Relaxed structures: amorphous Sn52Zn27Ge21 oxide

A learned potential made each cell by melting and quenching, and DFT then relaxed it at 0 K.

A cell of the glass, with its volume free (Ge8O64Sn19Zn10), relaxed in r2SCAN+rVV10:
101
Lattice="10.8392 0 0 0 10.8392 0 0 0 10.8392" pbc="T T T"
O 1.631 8.565 0.032
O 9.314 4.575 0.396
O 4.942 5.026 0.546
Zn 6.482 6.114 0.644
Ge 2.131 2.871 0.741
Ge 10.704 8.743 0.73
O 4.1 10.476 0.686
Sn 8.01 10.814 0.724
O 1.709 6.087 0.79
Ge 5.481 9.395 0.839
Zn 3.695 6.494 0.874
O 5.227 7.709 0.87
O 8.987 9.122 0.906
O 0.436 10.504 1.002
O 0.437 2.437 1.065
O 6.485 1.44 1.154
O 3.858 2.52 1.224
O 8.831 1.36 2.03
Ge 8.944 5.07 2.031
O 7.825 6.414 1.99
O 6.719 9.746 2.088
O 0.115 7.819 2.225
O 2.188 3.927 2.385
Sn 0.007 1.069 2.513
Ge 7.233 2.193 2.583
O 2.105 1.076 2.674
Sn 1.343 5.882 2.667
O 7.995 3.817 2.843
O 3.374 6.292 2.905
Zn 7.391 8.119 2.939
O 3.228 9.072 2.959
O 10.368 5.111 3.089
Sn 3.686 2.74 3.229
O 5.675 3.141 3.175
Ge 2.956 10.66 3.613
O 9.938 10.448 3.672
O 4.397 0.823 3.791
Ge 3.811 7.658 3.891
O 5.558 8.021 3.969
Sn 10.675 8.681 4.07
O 0.02 2.219 4.164
O 1.392 7.292 4.236
O 8.86 7.757 4.195
O 7.43 1.767 4.353
Sn 6.689 3.847 4.825
O 1.683 10.44 4.83
Zn 10.362 3.948 5.021
O 5.115 5.076 4.974
O 2.939 2.934 5.054
Zn 8.651 0.313 5.222
Zn 5.766 0.825 5.262
O 8.404 4.583 5.492
O 7.014 10.113 5.495
Sn 1.084 1.393 5.728
O 3.564 7.685 5.656
O 10.741 5.739 5.799
Sn 8.928 6.557 5.798
Sn 5.708 8.647 5.895
O 6.923 6.932 6.109
O 10.634 8.386 6.09
O 5.622 2.714 6.206
Sn 1.543 6.933 6.229
O 4.443 10.293 6.161
Sn 4.007 4.17 6.34
O 10.18 0.579 6.415
O 0.59 3.161 6.515
O 2.423 5.308 6.867
O 2.305 1.04 7.266
O 7.701 1.253 7.602
Ge 3.633 10.816 7.643
O 8.921 6.934 7.8
O 5.413 5.141 7.914
O 5.859 8.529 7.923
Zn 6.241 2.351 8.047
O 1.247 7.764 8.022
O 3.382 3.358 8.08
Sn 6.685 6.712 8.115
Sn 10.214 8.596 8.158
Sn 9.554 0.846 8.332
Sn 1.32 3.675 8.284
O 8.66 9.767 8.268
Zn 6.778 10.314 8.339
O 5.009 0.699 8.564
O 3.096 9.673 8.822
O 10.708 2.442 8.984
O 0.324 5.297 8.959
O 0.216 10.316 8.983
Sn 4.293 4.55 9.569
O 3.445 6.414 9.55
O 5.572 2.941 9.747
Zn 9.357 5.847 9.675
O 7.424 6.137 9.81
Sn 1.513 6.755 9.763
O 10.339 7.6 10.087
O 8.796 1.178 10.197
O 2.289 3.97 10.215
Sn 1.854 10.429 10.186
O 2.569 1.422 10.313
O 6.483 10.142 10.356
Sn 4.769 1.338 10.64
Zn 9.787 2.788 10.679

A cell of the glass, with its volume free (Ge7O62Sn19Zn10), relaxed in r2SCAN+rVV10:
98
Lattice="10.7979 0 0 0 10.7979 0 0 0 10.7979" pbc="T T T"
O 3.485 4.863 0.336
O 2.197 1.656 0.444
O 0.611 4.181 0.383
O 4.783 0.397 0.833
O 8.015 9.219 0.783
Sn 5.943 2.056 0.934
O 5.175 8.439 0.937
O 2.009 9.141 0.98
Sn 2.277 3.449 1.221
Zn 2.901 0.136 1.387
O 6.709 3.931 1.387
O 9.965 0.537 1.454
Zn 5.077 4.956 1.516
Zn 0.468 5.899 1.515
O 9.313 5.773 1.748
Zn 6.113 9.908 1.717
Sn 8.848 7.832 1.953
O 6.987 0.809 2.223
O 4.223 3.106 2.205
O 0.061 7.775 2.182
O 7.147 6.781 2.284
O 4.289 6.271 2.628
O 1.758 4.843 2.689
Ge 1.518 8.776 2.675
Sn 8.006 4.683 2.838
Sn 8.858 0.759 3.05
O 2.733 10.249 3.121
O 8.765 2.809 3.303
O 2.188 2.001 3.428
O 8.697 9.286 3.475
Sn 5.76 7.128 3.672
O 5.671 9.21 3.733
O 0.497 9.86 3.737
Ge 3.809 2.573 3.872
O 2.239 7.713 3.858
O 6.383 4.994 4.064
Sn 2.872 5.864 4.052
Ge 1.481 0.521 4.243
O 4.9 1.325 4.337
O 10.569 1.27 4.322
Zn 4.188 10.249 4.51
O 9.151 4.87 4.613
O 7.958 0.575 4.85
O 3.651 4.035 4.902
Sn 9.945 3.096 5.035
O 7.246 7.473 5.017
Zn 10.216 8.992 4.963
Sn 7.353 9.444 5.079
O 4.522 6.581 5.265
O 10.404 7.153 5.355
Zn 6.485 1.503 5.536
O 2.604 0.056 5.552
O 0.997 3.168 5.661
Zn 8.641 6.312 5.771
Sn 5.587 5.003 5.937
O 1.976 5.798 5.96
O 5.849 3.097 6.285
O 8.939 9.193 6.406
O 6.028 10.203 6.364
Ge 0.614 6.684 6.694
O 9.319 2.594 6.971
Sn 2.244 3.929 6.966
O 7.175 5.738 6.967
O 0.473 0.333 7.188
Zn 2.449 0.216 7.457
O 3.219 2.262 7.454
O 10.352 5.549 7.51
O 4.33 4.707 7.64
O 6.942 1.424 7.797
Ge 10.717 1.788 7.844
O 0.652 8.109 7.799
Sn 5.121 2.556 8.132
Ge 6.323 10.454 8.129
Sn 9.434 8.775 8.262
O 0.847 3.171 8.42
O 4.771 0.494 8.452
O 2.011 5.332 8.501
O 5.813 8.803 8.679
Sn 8.175 2.607 8.908
O 6.62 3.861 8.884
Sn 7.47 5.695 8.927
O 8.018 10.147 8.858
O 8.606 7.244 9.188
O 2.461 10.168 9.196
O 9.79 1.491 9.356
Sn 0.17 4.986 9.403
Sn 3.773 5.598 9.364
O 8.991 4.419 9.537
O 3.435 7.568 9.609
O 5.702 6.323 9.832
Sn 1.494 8.564 9.885
O 10.405 9.499 9.853
Zn 3.563 0.864 9.972
O 4.709 2.628 10.123
Ge 5.122 8.099 10.087
O 0.66 6.764 10.378
O 7.519 1.535 10.523
Sn 8.968 10.788 10.648

A cell of the glass, with its volume free (Ge8O64Sn19Zn10), relaxed in r2SCAN+rVV10:
101
Lattice="10.9284 0 0 0 10.9284 0 0 0 10.9284" pbc="T T T"
O 4.291 0.5 0.023
Ge 3.261 7.016 0.226
O 9.249 9.623 0.156
O 6.901 6.08 0.333
O 9.946 6.458 0.305
Sn 2.053 0.669 0.473
Zn 5.377 2.355 0.771
Sn 2.138 4.169 0.941
O 0.137 3.764 1.023
Sn 4.458 9.586 1.002
O 0.045 0.951 1.057
O 2.171 6.214 1.319
O 7.376 2.547 1.517
O 4.008 3.709 1.531
O 4.381 7.631 1.474
Ge 9.894 10.554 1.485
O 2.69 10.198 1.814
Sn 10.309 7.458 1.868
O 0.084 9.3 2.085
O 2.273 1.786 2.253
O 8.491 0.065 2.475
O 5.699 9.919 2.498
O 5.066 1.605 2.639
Zn 0.326 2.424 2.561
Ge 3.652 2.633 2.976
O 1.773 4.08 2.98
O 8.851 7.944 3.209
Zn 7.535 9.402 3.205
Sn 7.087 1.777 3.278
Zn 3.97 7.066 3.354
O 5.209 5.727 3.547
O 0.065 6.539 3.486
Zn 1.71 10.484 3.562
O 0.255 0.927 3.838
Ge 1.207 5.309 4.067
O 3.403 8.68 4.28
Sn 4.87 10.12 4.34
O 8.774 2.101 4.406
O 6.577 3.489 4.42
O 3.813 3.303 4.582
O 6.397 8.641 4.65
O 6.414 0.531 4.705
Ge 5.138 4.507 4.721
O 0.724 9.113 4.684
O 3.219 0.403 4.818
O 2.484 6.308 4.765
Ge 9.847 0.799 4.96
Sn 9.832 8.279 4.953
O 0.297 4.305 5.134
O 9.052 10.158 5.072
Zn 8.036 3.567 5.617
Sn 2.033 8.069 5.742
O 4.883 9.912 6.343
O 5.133 5 6.407
O 0.1 7.164 6.364
O 8.539 7.827 6.486
Zn 6.548 0.935 6.565
O 10.236 1.372 6.59
Sn 6.627 8.636 6.595
Sn 3.329 0.281 6.86
O 9.101 4.362 6.852
Sn 0.024 4.977 6.973
O 1.638 9.907 7.145
O 7.286 2.52 7.259
O 2.04 4.94 7.313
O 2.902 7.638 7.485
O 1.969 1.614 7.649
O 4.885 1.322 7.786
Sn 3.927 5.9 7.773
O 5.565 7.482 7.786
O 6.966 10.266 7.838
Zn 9.075 2.751 8.044
O 9.888 9.815 8.002
Sn 0.247 0.483 8.117
Zn 5.781 3.4 8.073
Sn 9.936 7.795 8.189
O 0.105 3.446 8.581
O 4.055 4.039 8.633
O 10.142 5.894 8.622
O 3.639 10.089 8.589
Sn 2.181 3.382 8.69
O 6.727 5.362 8.747
Ge 2.135 9.083 8.907
O 0.761 8.016 9.127
O 8.122 8.165 9.153
Sn 5.364 10.874 9.249
O 9.51 1.145 9.271
Sn 8.438 10.241 9.379
Sn 6.343 7.22 9.661
O 1.31 10.656 9.718
O 4.283 6.427 9.831
O 1.705 4.968 10.039
O 7.046 0.51 10.205
O 6.203 3.126 10.154
O 8.742 3.849 10.169
Ge 7.121 4.625 10.295
Sn 10.549 4.798 10.277
O 5.714 9.083 10.34
O 2.285 2.461 10.525
O 2.858 8.632 10.551
Zn 8.191 2.014 10.791

A cell of the glass, with its volume free (Ge8O64Sn19Zn10), relaxed in r2SCAN+rVV10:
101
Lattice="10.8321 0 0 0 10.8321 0 0 0 10.8321" pbc="T T T"
O 6.968 10.588 0.018
Sn 3.128 2.874 0.125
Zn 5.227 5.138 0.079
Zn 10.63 2.509 0.384
O 9.601 6.564 0.492
O 1.546 1.672 0.793
O 4.213 6.762 0.943
O 8.094 3.768 1.026
O 2.333 9.366 1.039
O 4.868 3.426 1.129
Ge 0.372 5.607 1.069
O 9.608 9.76 1.174
O 2.093 4.327 1.4
O 7.313 8.226 1.421
Ge 6.627 9.857 1.631
Sn 9.251 7.799 2.043
O 5.004 9.303 2.016
O 9.87 1.741 2.117
O 10.57 4.459 2.357
O 0.381 6.928 2.414
O 7.367 0.141 2.722
Sn 8.886 3.322 2.721
O 5.997 5.441 2.72
Sn 5.132 7.26 2.658
Ge 5.281 3.668 2.843
Zn 3.141 9.623 2.775
Sn 9.46 0.044 3.04
Ge 2.241 3.984 3.159
O 2.056 2.245 3.417
O 8.816 6.382 3.447
O 4.829 1.959 3.492
O 6.949 3.234 3.539
O 3.882 4.416 3.64
O 9.366 8.963 3.647
O 3.455 7.782 3.775
O 6.426 7.981 3.974
Zn 7.385 5.283 4.118
Sn 10.606 5.778 4.171
Zn 6.751 1.272 4.267
O 0.281 10.789 4.315
Ge 3.339 1.565 4.379
O 1.46 4.817 4.444
O 3.275 10.648 4.369
O 9.253 4.076 4.534
O 8.71 1.019 4.716
Zn 0.188 8.922 4.687
O 0.964 7.285 5.05
Ge 2.708 7.303 5.344
O 5.686 0.672 5.702
Ge 6.644 7.68 5.658
O 0.105 2.512 5.839
O 6.767 5.891 5.83
Zn 4.283 10.029 5.984
Sn 10.15 0.509 6.066
O 3.194 2.161 6.106
O 3.639 6.082 6.101
O 8.16 8.236 6.243
Ge 9.743 3.83 6.329
O 10.104 5.589 6.266
O 2.674 8.763 6.435
O 5.382 8.524 6.496
O 10.433 9.259 6.646
O 8.007 3.357 6.739
O 1.116 0.447 7.13
Sn 5.039 1.819 7.124
O 5.197 3.781 7.199
Sn 1.426 2.447 7.457
Sn 6.937 4.924 7.612
Sn 9.38 7.622 7.623
O 8.993 0.492 7.728
O 1.872 4.407 7.77
Sn 1.266 9.3 7.835
O 4.22 0.168 7.915
Sn 3.751 5.153 7.9
O 10.215 3.229 8.07
Zn 4.642 7.915 8.111
O 5.53 6.11 8.325
O 0.397 7.445 8.314
Sn 8.397 2.198 8.536
O 8.526 5.995 8.467
O 6.427 1.417 8.619
O 3.116 6.897 8.816
Zn 0.892 5.636 8.965
O 2.239 1.931 9.214
O 8.501 8.696 9.223
O 7.444 3.803 9.273
O 2.692 9.383 9.29
O 0.334 10.206 9.583
Sn 5.349 10.803 9.595
O 3.897 4.26 9.748
O 5.261 8.801 9.747
Sn 9.222 10.335 10.089
O 9.233 1.488 10.239
Zn 6.939 7.864 10.172
Sn 2.045 0.091 10.489
O 10.618 4.421 10.492
Sn 8.518 5.081 10.454
Sn 2.915 7.777 10.648
O 6.834 6.079 10.74
O 1.415 6.459 10.725
O 3.999 0.848 10.819

A cell of the glass, with its volume free (Ge7O64Sn20Zn10), relaxed in r2SCAN+rVV10:
101
Lattice="10.8726 0 0 0 10.8726 0 0 0 10.8726" pbc="T T T"
O 8.717 6.208 0.114
Ge 10.562 9.489 0.192
O 3.805 8.14 0.309
Sn 4.91 3.788 0.466
O 10.277 0.285 0.591
Zn 6.961 6.542 0.666
O 8.642 2.656 0.769
O 3.273 5.018 0.775
O 10.664 4.607 0.876
O 7.532 10.577 0.946
O 3.361 2.425 1.102
Sn 1.681 3.72 1.248
Ge 3.554 0.679 1.394
Sn 7.028 1.629 1.635
O 10.524 8.531 1.656
Sn 3.891 6.776 1.754
O 5.68 5.859 1.899
Zn 9.423 6.973 1.885
O 5.218 0.299 2.01
Sn 6.372 9.342 2.078
O 5.767 3.214 2.219
O 0.489 2.507 2.413
Sn 9.556 3.519 2.445
O 7.55 7.722 2.413
O 2.389 10.77 2.359
O 2.284 7.466 2.636
Zn 1.259 9.116 2.635
O 8.89 5.379 2.85
O 1.42 4.813 2.971
O 4.946 8.179 2.979
O 8.294 2.057 3.164
O 3.075 2.608 3.685
O 3.982 5.601 3.758
Sn 6.355 6.613 3.817
O 6.931 10.042 3.91
Sn 4.797 3.596 4.062
Zn 2.511 0.442 4.299
Sn 1.22 3.242 4.303
Sn 2.11 6.265 4.256
O 1.18 9.798 4.41
O 10.06 3.661 4.518
O 0.276 7.121 4.493
O 6.074 1.919 4.629
O 6.401 4.786 4.62
Zn 9.699 5.841 4.587
Ge 5.873 0.232 4.901
Zn 4.129 8.653 4.933
Zn 8.431 2.448 5.034
O 4.208 10.564 4.96
O 8.012 6.922 5.081
O 1.272 1.553 5.309
O 5.759 7.814 5.5
O 1.603 4.824 5.595
O 2.714 7.616 5.753
Sn 0.672 8.61 5.861
O 4.255 3.249 6.002
Sn 7.507 8.734 6.003
O 9.262 1.159 6.285
Zn 7.741 5.247 6.336
O 6.76 10.584 6.376
O 9.548 8.745 6.473
O 7.507 3.303 6.56
O 9.692 5.73 6.622
Sn 0.221 1.174 6.906
Ge 5.746 3.267 6.868
O 1.15 10.204 7.105
Sn 0.588 5.24 7.33
Zn 7.751 1.157 7.471
O 0.741 3.149 7.495
O 5.503 4.905 7.48
O 0.739 7.402 7.5
O 5.905 1.797 7.842
Zn 2.965 7.139 7.77
Sn 9.429 7.427 8.148
O 7.624 8.595 8.086
O 2.962 1.234 8.263
O 2.354 5.217 8.306
O 7.798 6.045 8.254
O 3.343 8.981 8.562
Sn 2.338 3.202 8.727
O 4.974 7.17 8.71
Ge 6.138 5.848 8.766
O 0.259 0.841 8.9
Sn 1.976 10.419 8.97
O 10.546 5.959 9.143
O 8.318 0.683 9.262
Sn 4.774 1.216 9.347
O 9.399 3.509 9.294
O 5.611 10.194 9.297
O 4.171 3.229 9.471
Ge 4.694 8.621 9.759
Sn 7.575 9.776 9.803
O 9.381 8.787 9.897
Sn 9.842 1.76 10.191
O 1.192 2.912 10.341
Ge 9.684 4.927 10.293
O 6.121 5.085 10.338
O 1.217 9.215 10.31
O 3.47 0.147 10.561
O 5.961 2.032 10.796
O 6.382 8.382 10.833
